Relaxed structures from a DFT study of interstitial H in amorphous InGaZnO4 of low density (5.53 g/cm³)

They can include metastable forms and reference structures, such as a clean host or a free molecule. Learned potentials proposed many of the starting structures, and made any amorphous part.

A periodic cell (24 Ga, 1 H, 24 In, 96 O and 24 Zn atoms, charge +1), relaxed in r2SCAN:
169
Lattice="12.9385 0 0 0 12.9385 0 0 0 12.9385" pbc="T T T"
O 9.226 11.64 0.024
O 10.419 4.241 0.076
O 4.82 4.993 0.08
O 1.042 8.098 0.287
Ga 7.461 11.154 0.357
O 4.038 9.867 0.498
Ga 3.099 0.527 0.637
O 9.682 7.216 0.569
O 5.609 2.09 0.813
O 7.46 5.005 0.829
O 2.192 5.25 0.842
O 1.283 0.03 0.877
Ga 9.444 0.395 0.903
Zn 0.628 1.8 0.979
O 2.743 2.347 1.224
O 12.806 3.462 1.337
O 5.622 7.543 1.335
O 11.306 0.117 1.363
In 12.802 11.445 1.38
Zn 6.154 3.759 1.604
Zn 10.739 8.304 1.574
In 4.046 6.17 1.652
O 1.704 10.225 1.697
O 4.233 12.604 1.755
O 7.753 12.891 1.755
In 10.824 3.55 2.001
O 7.12 10.296 1.977
Ga 0.845 4.832 2.103
In 8.565 6.247 2.104
O 11.878 9.602 2.151
In 1.015 8.251 2.383
In 3.672 10.72 2.409
In 5.896 0.805 2.501
O 9.725 1.85 2.53
O 12.889 6.39 2.53
Ga 6.357 8.745 2.555
O 4.603 4.428 2.833
Ga 3.237 3.117 2.886
O 2.915 7.403 2.87
O 9.217 4.513 3.023
Zn 11.004 0.281 3.296
O 6.857 2.676 3.273
O 10.252 7.243 3.282
Zn 7.889 11.667 3.312
O 7.458 7.504 3.405
O 1.719 3.957 3.512
O 4.258 1.808 3.696
Ga 8.636 2.884 3.697
O 4.954 9.459 3.665
O 12.542 11.725 3.691
O 11.806 4.248 3.756
Ga 11.573 6.086 3.87
Ga 12.026 9.982 4.006
O 6.219 12.497 4.233
O 0.527 8.874 4.302
O 3.191 11.758 4.259
Zn 3.928 7.772 4.388
O 9.574 12.365 4.355
Zn 9.102 8.407 4.454
O 1.506 1.222 4.627
Ga 3.238 0.645 4.69
In 0.202 2.916 4.702
In 5.612 3.56 4.747
O 7.87 10.11 4.689
O 11.74 1.3 4.88
H 2.711 11.337 5.012
Zn 5.896 10.52 5.07
O 10.64 9.702 5.182
Zn 6.988 6.692 5.302
O 9.026 2.566 5.458
O 7.099 4.801 5.467
In 0.196 12.685 5.523
O 12.06 6.486 5.587
Ga 9.186 11.037 5.623
O 3.791 3.76 5.692
O 5.189 7.227 5.684
Zn 0.709 7.638 5.765
O 8.602 7.407 6.022
In 10.041 0.875 6.127
O 2.538 6.96 6.101
In 6.261 0.284 6.211
Zn 2.618 5.082 6.262
O 3.962 0.757 6.393
O 6.177 2.345 6.505
O 12.88 3.866 6.544
O 1.701 11.485 6.477
O 8.322 12.635 6.66
O 5.694 11.267 6.841
O 11.461 11.917 6.78
In 8.148 3.778 6.944
Ga 11.748 5.317 6.958
Ga 4.093 7.468 7.13
O 0.251 8.776 7.243
O 3.894 9.271 7.33
O 0.617 0.896 7.429
In 11.415 9.852 7.352
O 9.166 10.191 7.354
In 4.219 2.741 7.477
Ga 8.81 8.313 7.532
O 10.125 4.765 7.617
In 2.53 0.045 7.778
Zn 12.508 2.525 7.855
In 1.908 9.939 7.869
O 10.876 1.451 8.016
O 2.56 4.289 8.043
O 10.534 8.09 8.235
Zn 8.212 11.611 8.296
O 12.76 5.939 8.391
Ga 4.931 10.469 8.431
O 8.131 2.42 8.612
O 7.418 8.101 8.681
In 12.227 12.696 8.698
O 7.723 5.016 8.841
O 4.476 6.683 8.794
O 3.316 11.391 8.941
O 3.303 1.542 8.998
O 5.23 3.759 9.039
Ga 1.105 4.831 9.042
Zn 0.224 7.702 8.982
O 12.654 10.654 9.096
Zn 6.477 6.475 9.265
O 2.005 8.415 9.279
O 6.525 11.184 9.344
Ga 9.547 5.048 9.372
O 0.223 3.29 9.613
Ga 6.874 3.264 9.665
Zn 3.748 4.788 9.702
In 9.639 1.517 9.773
O 8.596 12.603 9.936
Ga 3.604 7.949 9.993
O 4.974 9.227 10.005
O 1.001 0.005 10.09
Ga 10.447 8.187 10.1
O 2.123 5.746 10.291
In 7.324 9.342 10.301
O 10.119 3.536 10.402
O 9.453 9.695 10.447
O 11.079 0.1 10.468
O 6.283 1.462 10.478
In 1.688 1.943 10.462
O 9.899 6.458 10.518
Ga 6.841 12.614 10.513
O 12.226 8.375 10.622
Zn 4.437 1.749 10.69
Zn 2.622 11.884 10.748
Ga 12.932 10.078 10.883
O 3.209 3.262 11.075
O 6.301 6.908 11.222
Zn 10.028 11.453 11.24
O 7.175 3.944 11.36
O 1.756 10.32 11.424
In 11.948 3.628 11.544
Zn 12.602 0.05 11.715
O 3.275 0.497 11.738
O 12.517 5.576 11.844
O 3.347 7.739 11.841
O 0.128 1.938 11.987
In 1.444 6.433 12.104
O 12.149 11.137 12.2
Zn 8.807 3.542 12.303
Ga 6.453 5.416 12.251
Zn 10.729 6.157 12.334
O 7.03 9.611 12.273
O 6.465 12.366 12.261
In 5.29 8.51 12.412
O 8.856 1.591 12.476
Zn 6.9 1.357 12.597
Zn 3.372 3.723 12.89
Ga 2.355 9.379 12.874

A periodic cell (24 Ga, 1 H, 24 In, 96 O and 24 Zn atoms, charge +1), relaxed in HSE06:
169
Lattice="12.9385 0 0 0 12.9385 0 0 0 12.9385" pbc="T T T"
O 9.209 11.627 0.015
O 10.425 4.224 0.07
O 4.811 4.99 0.094
O 1.075 8.077 0.296
Ga 7.455 11.127 0.343
O 4.035 9.849 0.504
Ga 3.094 0.514 0.632
O 9.698 7.197 0.59
O 5.627 2.083 0.844
O 2.19 5.243 0.849
O 1.277 0.03 0.879
Ga 9.434 0.369 0.907
O 7.439 5.023 0.857
Zn 0.653 1.817 0.958
O 2.75 2.336 1.221
O 11.28 0.083 1.375
O 12.801 3.457 1.354
O 5.597 7.537 1.357
In 12.8 11.445 1.376
Zn 6.163 3.752 1.633
Zn 10.746 8.299 1.595
In 4.047 6.145 1.675
O 1.705 10.217 1.692
O 4.234 12.598 1.747
O 7.75 12.889 1.766
In 10.822 3.549 1.998
O 7.136 10.274 1.964
Ga 0.843 4.822 2.111
In 8.576 6.244 2.109
O 11.881 9.614 2.148
In 1.04 8.244 2.383
In 3.665 10.723 2.395
In 5.891 0.8 2.513
O 9.741 1.861 2.549
O 12.911 6.39 2.541
Ga 6.36 8.739 2.557
O 4.601 4.414 2.845
Ga 3.241 3.106 2.885
O 2.922 7.383 2.877
O 9.218 4.51 3.013
Zn 11.007 0.276 3.301
O 6.862 2.67 3.304
O 10.264 7.237 3.293
Zn 7.889 11.661 3.307
O 7.467 7.5 3.396
O 1.717 3.93 3.508
O 4.246 1.796 3.699
Ga 8.646 2.886 3.704
O 11.813 4.251 3.743
O 4.955 9.471 3.651
O 12.552 11.725 3.701
Ga 11.592 6.087 3.87
Ga 12.038 9.982 3.998
O 3.179 11.764 4.244
O 6.219 12.5 4.232
O 0.526 8.861 4.286
Zn 3.932 7.794 4.391
O 9.579 12.37 4.366
Zn 9.111 8.401 4.466
Ga 3.221 0.645 4.696
O 1.494 1.226 4.654
In 0.189 2.914 4.699
O 7.88 10.12 4.683
In 5.623 3.543 4.77
O 11.74 1.298 4.888
H 2.691 11.347 4.988
Zn 5.905 10.526 5.063
O 10.652 9.71 5.177
Zn 6.989 6.683 5.305
O 9.03 2.58 5.468
O 7.089 4.792 5.5
In 0.185 12.686 5.528
O 12.071 6.47 5.588
Ga 9.197 11.038 5.618
O 3.82 3.765 5.718
O 5.193 7.237 5.683
Zn 0.707 7.643 5.767
O 8.586 7.428 6.035
In 10.034 0.881 6.112
O 2.546 6.964 6.107
In 6.262 0.28 6.199
Zn 2.64 5.086 6.278
O 3.948 0.754 6.392
O 6.165 2.318 6.51
O 12.861 3.854 6.535
O 1.697 11.491 6.467
O 8.319 12.651 6.648
O 5.7 11.278 6.837
O 11.466 11.914 6.782
In 8.168 3.791 6.954
Ga 11.756 5.314 6.964
Ga 4.1 7.479 7.126
O 0.254 8.801 7.235
O 3.901 9.282 7.303
In 11.419 9.864 7.349
O 9.168 10.206 7.345
O 0.612 0.877 7.444
In 4.227 2.728 7.482
Ga 8.809 8.335 7.538
O 10.127 4.779 7.627
In 2.524 0.045 7.765
In 1.928 9.935 7.831
Zn 12.518 2.516 7.852
O 10.875 1.445 7.992
O 2.553 4.294 8.052
O 10.531 8.123 8.236
Zn 8.204 11.628 8.279
O 12.777 5.949 8.38
Ga 4.928 10.484 8.415
O 8.13 2.447 8.616
O 7.442 8.109 8.706
In 12.222 12.691 8.696
O 4.477 6.696 8.789
O 7.724 5.022 8.851
O 3.304 11.395 8.919
O 3.285 1.54 8.985
Zn 0.225 7.724 8.979
O 5.223 3.737 9.051
Ga 1.105 4.84 9.052
O 12.618 10.664 9.103
O 2.018 8.428 9.247
Zn 6.485 6.494 9.285
O 6.527 11.207 9.339
Ga 9.543 5.049 9.379
O 0.226 3.296 9.608
In 9.648 1.524 9.727
Ga 6.872 3.272 9.677
Zn 3.741 4.787 9.694
O 8.595 12.632 9.915
Ga 3.612 7.974 9.975
O 4.985 9.241 9.955
O 0.991 0.017 10.097
Ga 10.435 8.204 10.097
O 2.117 5.745 10.306
In 7.299 9.374 10.292
O 11.072 0.113 10.449
O 10.127 3.527 10.394
O 9.428 9.7 10.449
O 6.278 1.468 10.491
In 1.678 1.946 10.451
O 9.913 6.464 10.507
Ga 6.852 12.632 10.506
O 12.212 8.393 10.615
Zn 4.423 1.738 10.672
Zn 2.606 11.883 10.733
Ga 12.92 10.091 10.881
O 3.191 3.249 11.075
O 6.276 6.89 11.244
Zn 10.012 11.466 11.227
O 7.189 3.954 11.367
O 1.744 10.316 11.423
In 11.948 3.633 11.536
Zn 12.589 0.062 11.703
O 3.277 0.483 11.739
O 3.354 7.764 11.813
O 12.524 5.565 11.854
O 0.125 1.954 11.977
In 1.447 6.416 12.115
O 12.152 11.15 12.2
O 6.479 12.348 12.247
Zn 8.822 3.508 12.29
Ga 6.448 5.403 12.271
Zn 10.72 6.144 12.325
O 6.999 9.594 12.259
In 5.285 8.479 12.436
O 8.845 1.577 12.511
Zn 6.895 1.326 12.62
Zn 3.371 3.719 12.885
Ga 2.36 9.373 12.86

A periodic cell (24 Ga, 24 In, 96 O and 24 Zn atoms), relaxed in r2SCAN:
168
Lattice="12.9385 0 0 0 12.9385 0 0 0 12.9385" pbc="T T T"
O 9.198 11.63 0.045
O 10.424 4.236 0.079
O 4.816 5.007 0.06
O 1.045 8.082 0.281
Ga 7.422 11.159 0.383
O 4.006 9.881 0.49
Ga 3.099 0.536 0.6
O 9.688 7.212 0.583
O 1.281 0.026 0.849
O 5.614 2.107 0.813
O 7.46 5.015 0.829
O 2.191 5.231 0.83
Ga 9.42 0.379 0.947
Zn 0.641 1.801 0.977
O 2.742 2.343 1.218
O 12.81 3.457 1.337
O 11.294 0.104 1.379
O 5.586 7.549 1.383
In 12.791 11.443 1.391
Zn 6.176 3.759 1.615
Zn 10.752 8.287 1.597
In 4.044 6.148 1.662
O 1.674 10.221 1.674
O 4.27 12.616 1.658
O 7.743 12.85 1.804
In 10.832 3.542 2.007
O 6.905 10.321 1.964
Ga 0.853 4.827 2.102
In 8.554 6.252 2.117
O 11.889 9.585 2.174
In 1.026 8.232 2.377
In 3.631 10.771 2.391
In 5.885 0.807 2.507
O 9.726 1.849 2.535
O 12.874 6.376 2.515
Ga 6.293 8.751 2.654
O 4.608 4.406 2.822
Ga 3.244 3.086 2.897
O 2.863 7.299 2.897
O 9.226 4.512 3.018
Zn 11.024 0.285 3.312
O 6.871 2.682 3.272
O 10.255 7.222 3.291
O 7.427 7.482 3.41
Zn 7.764 11.584 3.354
O 1.729 3.944 3.505
O 4.269 1.797 3.706
Ga 8.645 2.886 3.71
O 4.84 9.408 3.701
O 12.576 11.725 3.684
O 11.821 4.23 3.766
Ga 11.579 6.063 3.872
Ga 12.092 9.979 4.024
O 0.579 8.853 4.299
O 3.411 11.699 4.266
O 6.208 12.535 4.26
Zn 3.876 7.743 4.411
Zn 9.144 8.407 4.438
O 9.628 12.438 4.426
O 8.103 10.071 4.529
O 1.551 1.184 4.599
Ga 3.273 0.535 4.663
In 0.244 2.899 4.71
In 5.619 3.571 4.742
O 11.785 1.312 4.881
Zn 5.018 10.86 5.091
O 10.764 9.701 5.245
Zn 6.996 6.702 5.301
O 7.133 4.799 5.442
O 9.051 2.568 5.465
In 0.232 12.683 5.523
O 12.058 6.489 5.585
Ga 9.261 11.021 5.58
O 3.8 3.782 5.685
O 5.159 7.096 5.672
Zn 0.697 7.646 5.784
O 8.622 7.402 6.013
In 10.071 0.866 6.13
O 2.531 6.98 6.127
In 6.329 0.308 6.231
Zn 2.632 5.101 6.263
O 3.963 0.781 6.387
O 6.194 2.373 6.509
O 12.908 3.889 6.538
O 1.597 11.505 6.621
O 8.333 12.65 6.696
O 11.471 11.954 6.794
In 8.153 3.776 6.937
O 5.598 11.351 6.857
Ga 11.761 5.326 6.963
Ga 4.125 7.452 7.132
O 0.27 8.779 7.276
O 3.959 9.269 7.283
O 9.183 10.193 7.328
O 0.637 0.949 7.439
In 11.441 9.877 7.374
In 4.216 2.733 7.454
Ga 8.829 8.321 7.515
O 10.141 4.765 7.625
In 2.549 0.044 7.769
Zn 12.519 2.549 7.85
In 1.975 9.905 7.83
O 10.888 1.479 8.016
O 2.572 4.298 8.043
O 10.543 8.094 8.238
Zn 8.266 11.601 8.303
O 12.772 5.952 8.395
Ga 4.951 10.489 8.44
O 8.138 2.423 8.613
O 7.447 8.099 8.68
In 12.249 12.716 8.692
O 7.73 5.015 8.841
O 4.504 6.679 8.804
O 3.303 1.546 8.993
O 5.232 3.739 9.037
Ga 1.116 4.838 9.038
Zn 0.249 7.716 9.002
O 3.329 11.379 8.951
O 12.528 10.666 9.148
Zn 6.5 6.483 9.271
O 2.054 8.402 9.255
O 6.563 11.179 9.332
Ga 9.554 5.049 9.374
O 0.231 3.305 9.619
Ga 6.881 3.265 9.662
Zn 3.758 4.781 9.7
In 9.654 1.521 9.759
O 8.618 12.604 9.949
Ga 3.641 7.949 10.003
O 4.999 9.234 9.985
Ga 10.45 8.19 10.097
O 0.996 12.937 10.097
O 2.135 5.75 10.288
In 7.325 9.33 10.31
O 10.119 3.538 10.411
O 11.089 0.127 10.479
O 6.295 1.458 10.473
In 1.692 1.939 10.451
O 9.9 6.458 10.522
O 9.454 9.694 10.462
Ga 6.86 12.609 10.508
O 12.229 8.36 10.638
Zn 4.445 1.753 10.66
Zn 2.61 11.872 10.736
Ga 12.889 10.083 10.896
O 3.216 3.263 11.072
O 6.314 6.922 11.232
Zn 10.023 11.47 11.259
O 7.182 3.946 11.359
O 1.725 10.311 11.409
In 11.954 3.628 11.546
Zn 12.609 0.05 11.722
O 3.264 0.506 11.703
O 12.519 5.575 11.846
O 3.364 7.744 11.841
O 0.141 1.943 11.986
In 1.456 6.419 12.103
Ga 6.455 5.418 12.248
O 12.124 11.142 12.221
Zn 8.811 3.529 12.311
Zn 10.729 6.155 12.339
O 7.027 9.614 12.278
O 6.462 12.37 12.252
O 8.839 1.586 12.522
In 5.295 8.518 12.47
Zn 6.885 1.358 12.591
Zn 3.393 3.711 12.89
Ga 2.335 9.382 12.861

A periodic cell (24 Ga, 24 In, 96 O and 24 Zn atoms), relaxed in HSE06:
168
Lattice="12.9385 0 0 0 12.9385 0 0 0 12.9385" pbc="T T T"
O 9.182 11.616 0.034
O 10.426 4.221 0.074
O 4.808 4.997 0.076
O 1.081 8.061 0.286
Ga 7.417 11.129 0.363
O 4.008 9.859 0.501
Ga 3.091 0.524 0.598
O 9.702 7.196 0.604
O 5.635 2.095 0.844
O 2.186 5.224 0.837
O 1.274 0.028 0.857
O 7.44 5.025 0.852
Ga 9.41 0.35 0.953
Zn 0.664 1.819 0.958
O 2.749 2.334 1.216
O 11.265 0.067 1.395
O 12.802 3.454 1.351
O 5.565 7.534 1.397
In 12.79 11.444 1.389
Zn 6.183 3.748 1.643
Zn 10.758 8.284 1.619
In 4.044 6.121 1.683
O 1.676 10.214 1.665
O 4.268 12.608 1.651
O 7.739 12.842 1.814
O 6.932 10.287 1.945
In 10.827 3.543 2.005
Ga 0.848 4.816 2.111
In 8.562 6.245 2.118
O 11.898 9.593 2.173
In 1.053 8.224 2.374
In 3.62 10.773 2.381
In 5.878 0.799 2.518
O 12.895 6.379 2.525
O 9.74 1.86 2.555
Ga 6.291 8.739 2.649
O 4.606 4.392 2.836
Ga 3.247 3.075 2.896
O 2.875 7.283 2.899
O 9.225 4.509 3.01
Zn 11.027 0.286 3.321
O 6.874 2.674 3.304
O 10.265 7.214 3.3
Zn 7.752 11.565 3.343
O 7.43 7.471 3.399
O 1.726 3.919 3.502
O 4.256 1.784 3.709
Ga 8.654 2.887 3.717
O 11.83 4.236 3.75
O 4.842 9.418 3.682
O 12.591 11.726 3.692
Ga 11.597 6.066 3.873
Ga 12.121 9.979 4.018
O 3.403 11.705 4.248
O 0.594 8.843 4.285
O 6.205 12.53 4.254
Zn 3.88 7.762 4.41
Zn 9.146 8.391 4.444
O 8.145 10.074 4.511
O 9.644 12.448 4.451
O 1.536 1.187 4.624
Ga 3.255 0.534 4.669
In 0.231 2.899 4.709
In 5.628 3.553 4.765
O 11.786 1.315 4.891
Zn 5.001 10.873 5.081
O 10.799 9.705 5.246
Zn 6.994 6.693 5.303
O 9.056 2.588 5.476
O 7.117 4.791 5.479
In 0.219 12.687 5.53
O 12.071 6.476 5.587
Ga 9.307 11.009 5.562
O 3.828 3.787 5.712
O 5.162 7.119 5.672
Zn 0.699 7.65 5.787
O 8.605 7.421 6.025
In 10.062 0.878 6.123
O 2.54 6.98 6.131
In 6.34 0.303 6.215
Zn 2.653 5.103 6.281
O 3.941 0.781 6.388
O 6.182 2.345 6.511
O 12.887 3.879 6.531
O 1.585 11.513 6.622
O 8.326 12.687 6.697
O 5.594 11.365 6.846
O 11.476 11.951 6.8
In 8.166 3.787 6.947
Ga 11.766 5.324 6.969
Ga 4.128 7.468 7.127
O 0.276 8.799 7.271
O 3.956 9.285 7.252
O 9.187 10.212 7.309
In 11.45 9.887 7.375
O 0.629 0.936 7.457
In 4.225 2.718 7.458
Ga 8.829 8.347 7.515
O 10.141 4.782 7.634
In 2.538 0.049 7.76
Zn 12.526 2.543 7.849
In 1.989 9.908 7.801
O 10.887 1.476 7.999
O 2.562 4.302 8.052
O 10.54 8.129 8.237
Zn 8.262 11.621 8.281
O 12.788 5.962 8.386
Ga 4.944 10.509 8.419
O 8.139 2.452 8.62
O 7.471 8.109 8.7
In 12.244 12.713 8.691
O 4.503 6.695 8.795
O 7.729 5.022 8.852
O 3.318 11.388 8.932
O 3.285 1.546 8.984
O 5.224 3.72 9.045
Ga 1.114 4.846 9.05
Zn 0.254 7.734 8.999
O 2.067 8.418 9.229
O 12.498 10.678 9.158
Zn 6.507 6.503 9.287
O 6.562 11.206 9.319
Ga 9.547 5.05 9.381
O 0.232 3.311 9.618
In 9.662 1.528 9.718
Ga 6.876 3.273 9.673
Zn 3.749 4.779 9.69
O 5.011 9.248 9.928
O 8.618 12.63 9.93
Ga 3.651 7.974 9.986
O 0.985 0.01 10.103
Ga 10.438 8.206 10.092
O 2.129 5.749 10.304
In 7.302 9.367 10.292
In 1.682 1.942 10.442
O 10.127 3.53 10.403
O 11.082 0.14 10.461
O 6.288 1.463 10.484
O 9.913 6.465 10.512
O 9.432 9.7 10.46
Ga 6.869 12.628 10.496
Zn 4.429 1.743 10.645
O 12.217 8.378 10.629
Zn 2.596 11.872 10.722
Ga 12.881 10.095 10.897
O 3.196 3.252 11.071
Zn 10.01 11.481 11.246
O 6.285 6.9 11.251
O 7.194 3.954 11.365
O 1.717 10.31 11.41
In 11.95 3.632 11.541
Zn 12.595 0.062 11.711
O 3.262 0.495 11.705
O 3.376 7.77 11.814
O 12.524 5.565 11.857
O 0.136 1.959 11.977
In 1.455 6.401 12.114
O 12.129 11.155 12.222
O 6.474 12.348 12.233
Zn 8.819 3.496 12.306
Ga 6.447 5.402 12.267
Zn 10.718 6.143 12.33
O 6.996 9.595 12.256
In 5.293 8.485 12.491
Zn 6.881 1.321 12.614
O 8.828 1.572 12.559
Ga 2.345 9.376 12.848
Zn 3.383 3.709 12.884

A periodic cell (24 Ga, 1 H, 24 In, 96 O and 24 Zn atoms, charge +1), relaxed in r2SCAN:
169
Lattice="12.9385 0 0 0 12.9385 0 0 0 12.9385" pbc="T T T"
O 9.181 11.676 0.014
O 10.432 4.255 0.06
O 1.037 8.076 0.277
Ga 7.42 11.187 0.349
O 9.701 7.223 0.549
O 4.006 9.887 0.475
Ga 3.048 0.463 0.617
O 1.232 0.039 0.837
O 5.564 2.219 0.753
O 7.468 5.055 0.807
Ga 9.412 0.423 0.901
O 2.186 5.285 0.895
Zn 0.676 1.859 0.955
O 2.76 2.309 1.206
O 5.6 7.559 1.316
O 11.265 0.105 1.357
O 12.804 3.477 1.379
In 12.766 11.45 1.37
In 4.019 6.165 1.598
Zn 10.753 8.303 1.563
Zn 6.256 3.817 1.665
O 1.68 10.237 1.679
O 4.228 12.601 1.73
O 7.697 12.937 1.741
In 10.815 3.566 1.992
O 7.09 10.325 1.968
Ga 0.85 4.864 2.107
In 8.577 6.278 2.093
O 11.868 9.611 2.147
In 1.015 8.251 2.374
In 3.656 10.709 2.399
In 5.852 0.83 2.478
O 9.713 1.859 2.514
Ga 6.34 8.759 2.536
O 12.867 6.403 2.551
O 4.611 4.43 2.788
O 2.925 7.431 2.848
Ga 3.22 3.139 2.854
O 9.177 4.511 2.987
Zn 10.99 0.285 3.286
O 6.849 2.675 3.251
O 10.238 7.253 3.278
Zn 7.856 11.696 3.303
O 7.449 7.525 3.384
O 1.713 3.965 3.516
O 4.245 1.827 3.673
Ga 8.633 2.884 3.691
O 4.946 9.47 3.658
O 12.527 11.734 3.683
O 11.749 4.254 3.784
Ga 11.556 6.096 3.881
Ga 12.02 9.988 4
O 3.175 11.774 4.232
O 6.192 12.521 4.22
O 0.523 8.884 4.293
O 9.547 12.38 4.337
Zn 3.929 7.764 4.37
Zn 9.085 8.43 4.44
O 1.492 1.23 4.611
Ga 3.225 0.661 4.67
In 0.183 2.926 4.682
In 5.594 3.571 4.734
O 7.851 10.128 4.678
O 11.726 1.307 4.868
H 2.691 11.352 4.983
Zn 5.878 10.534 5.064
O 10.627 9.716 5.17
Zn 6.98 6.698 5.279
O 9.012 2.565 5.448
O 7.103 4.803 5.426
In 0.182 12.694 5.511
O 12.05 6.502 5.593
Ga 9.172 11.052 5.608
O 3.777 3.777 5.672
O 5.178 7.21 5.667
Zn 0.701 7.652 5.759
O 8.591 7.414 6.001
In 10.038 0.881 6.126
O 2.522 6.961 6.099
In 6.252 0.299 6.2
Zn 2.585 5.081 6.26
O 3.951 0.772 6.371
O 6.165 2.361 6.487
O 12.897 3.878 6.532
O 1.692 11.484 6.453
O 8.312 12.648 6.654
O 5.687 11.283 6.837
O 11.444 11.936 6.771
In 8.142 3.794 6.924
Ga 11.755 5.321 6.955
Ga 4.085 7.463 7.117
O 0.235 8.792 7.237
O 3.902 9.273 7.301
In 11.4 9.87 7.348
O 9.155 10.202 7.337
O 0.612 0.894 7.415
In 4.203 2.76 7.458
Ga 8.798 8.324 7.51
O 10.126 4.771 7.602
In 2.522 0.043 7.75
Zn 12.532 2.534 7.846
In 1.916 9.929 7.834
O 10.884 1.473 8.005
O 2.566 4.284 8.042
O 10.516 8.101 8.222
Zn 8.193 11.61 8.284
O 12.767 5.943 8.39
Ga 4.926 10.468 8.423
O 8.127 2.435 8.593
O 7.4 8.117 8.65
In 12.219 12.714 8.7
O 7.72 5.031 8.818
O 4.477 6.685 8.779
O 3.301 11.389 8.918
O 3.284 1.542 8.97
O 5.233 3.767 9.014
Ga 1.12 4.845 9.04
Zn 0.211 7.714 8.981
O 12.614 10.672 9.092
Zn 6.463 6.487 9.233
O 2.004 8.405 9.245
O 6.518 11.183 9.344
Ga 9.543 5.062 9.352
O 0.242 3.296 9.607
Ga 6.873 3.281 9.647
In 9.633 1.527 9.749
Zn 3.755 4.74 9.757
O 8.597 12.607 9.922
Ga 3.593 7.935 9.977
O 4.954 9.229 9.99
O 0.989 0.028 10.095
Ga 10.425 8.197 10.086
O 2.153 5.731 10.294
In 7.309 9.32 10.3
O 10.11 3.548 10.387
O 9.432 9.701 10.449
O 11.071 0.129 10.472
O 6.296 1.466 10.455
In 1.701 1.959 10.489
O 9.894 6.463 10.506
Ga 6.85 12.609 10.511
Zn 4.436 1.655 10.599
O 12.201 8.385 10.606
Zn 2.589 11.866 10.719
Ga 12.894 10.087 10.873
O 3.283 3.205 11.108
O 6.346 6.963 11.196
Zn 10.019 11.464 11.245
O 7.173 3.965 11.345
O 1.72 10.313 11.408
In 11.949 3.644 11.515
Zn 12.593 0.068 11.722
O 3.276 0.456 11.724
O 12.538 5.584 11.814
O 3.341 7.745 11.827
O 0.124 1.962 11.987
In 1.496 6.372 12.137
Ga 6.471 5.464 12.223
O 12.11 11.147 12.187
Zn 8.825 3.569 12.263
Zn 10.761 6.174 12.314
O 6.994 9.654 12.26
O 6.431 12.412 12.257
In 5.268 8.533 12.399
O 8.822 1.625 12.483
Zn 6.872 1.404 12.561
Zn 3.909 3.366 12.903
O 4.81 5.06 12.918
Ga 2.325 9.372 12.856
